Relaxed point defects in CaNaFeReO6 (P21)

Each is one defect in a periodic cell, named by the atoms that it adds and removes. Nearby atoms may have rearranged, and its site needn't be the most stable one. Unless it was free, the lattice is the bulk crystal's, which may come from another functional.

One O vacancy (Ca8Fe8Na8O47Re8, net moment 30 μB), relaxed in r2SCAN:
79
Lattice="-10.7127 0 0.0163 -5.349 5.4417 -7.6451 -21.4106 0 -15.274" pbc="T T T"
Re -30.816 5.437 -21.013
O -34.658 4.341 -20.655
O -29.295 4.328 -20.608
Ca -30.728 2.955 -19.083
O -31.245 5.339 -19.118
Ca -25.352 3.106 -19.029
O -29.159 4.217 -17.563
O -23.821 4.255 -17.527
Re -28.049 2.709 -17.174
Re -22.731 2.74 -17.136
O -26.541 3.811 -16.979
O -32.416 1.186 -16.916
O -21.197 3.814 -16.949
Na -20.036 2.525 -15.384
O -28.413 2.777 -15.354
Na -25.447 2.573 -15.264
O -23.084 2.884 -15.301
Na -17.291 5.213 -15.331
Na -22.798 5.357 -15.346
O -30.392 0.115 -15.216
O -25.008 0.109 -15.165
O -19.688 5.3 -15.237
O -26.982 1.072 -13.588
O -21.524 1.302 -13.636
O -15.771 3.893 -13.613
Re -20.079 0.075 -13.43
Fe -22.895 2.678 -13.364
Fe -17.372 2.751 -13.426
O -24.383 1.523 -12.98
O -18.95 1.565 -13.031
O -23.928 4.324 -13.04
O -18.579 4.384 -13.026
O -21.077 4.577 -12.461
O -20.481 0.015 -11.497
Ca -17.472 0.284 -11.473
O -15.093 5.377 -11.504
Ca -22.796 0.231 -11.433
O -22.413 2.558 -11.392
O -16.983 2.65 -11.41
Ca -20.055 2.818 -11.389
Ca -14.68 2.988 -11.42
O -18.564 4.255 -9.972
O -13.147 4.229 -9.883
O -18.875 1.594 -9.838
O -13.573 1.584 -9.813
Fe -14.762 0.02 -9.578
Fe -20.087 0.043 -9.487
Re -12.041 2.725 -9.496
Re -17.39 2.762 -9.503
O -10.507 3.844 -9.392
O -21.692 1.189 -9.259
O -16.323 1.225 -9.268
O -15.902 3.883 -9.328
Na -9.411 2.557 -7.664
Na -14.771 2.728 -7.688
O -12.422 2.831 -7.673
O -17.812 2.911 -7.713
Na -12.011 5.304 -7.672
O -19.734 0.103 -7.567
Na -6.616 5.324 -7.596
O -16.133 1.237 -6.188
O -10.939 1.084 -5.95
O -10.405 3.866 -5.999
O -5.143 4.033 -5.993
Re -14.65 0.14 -5.861
Re -9.398 0.022 -5.783
Fe -11.987 2.802 -5.755
Fe -6.672 2.777 -5.793
O -8.263 1.521 -5.41
O -13.691 1.531 -5.2
Ca -12.035 0.243 -3.787
Ca -6.837 0.239 -3.825
O -11.64 2.638 -3.769
O -6.208 2.565 -3.822
O -8.176 1.607 -2.25
O -2.864 1.592 -2.245
Fe -9.375 0.041 -1.861
O -5.588 1.118 -1.753
Fe -3.969 0.012 -1.714
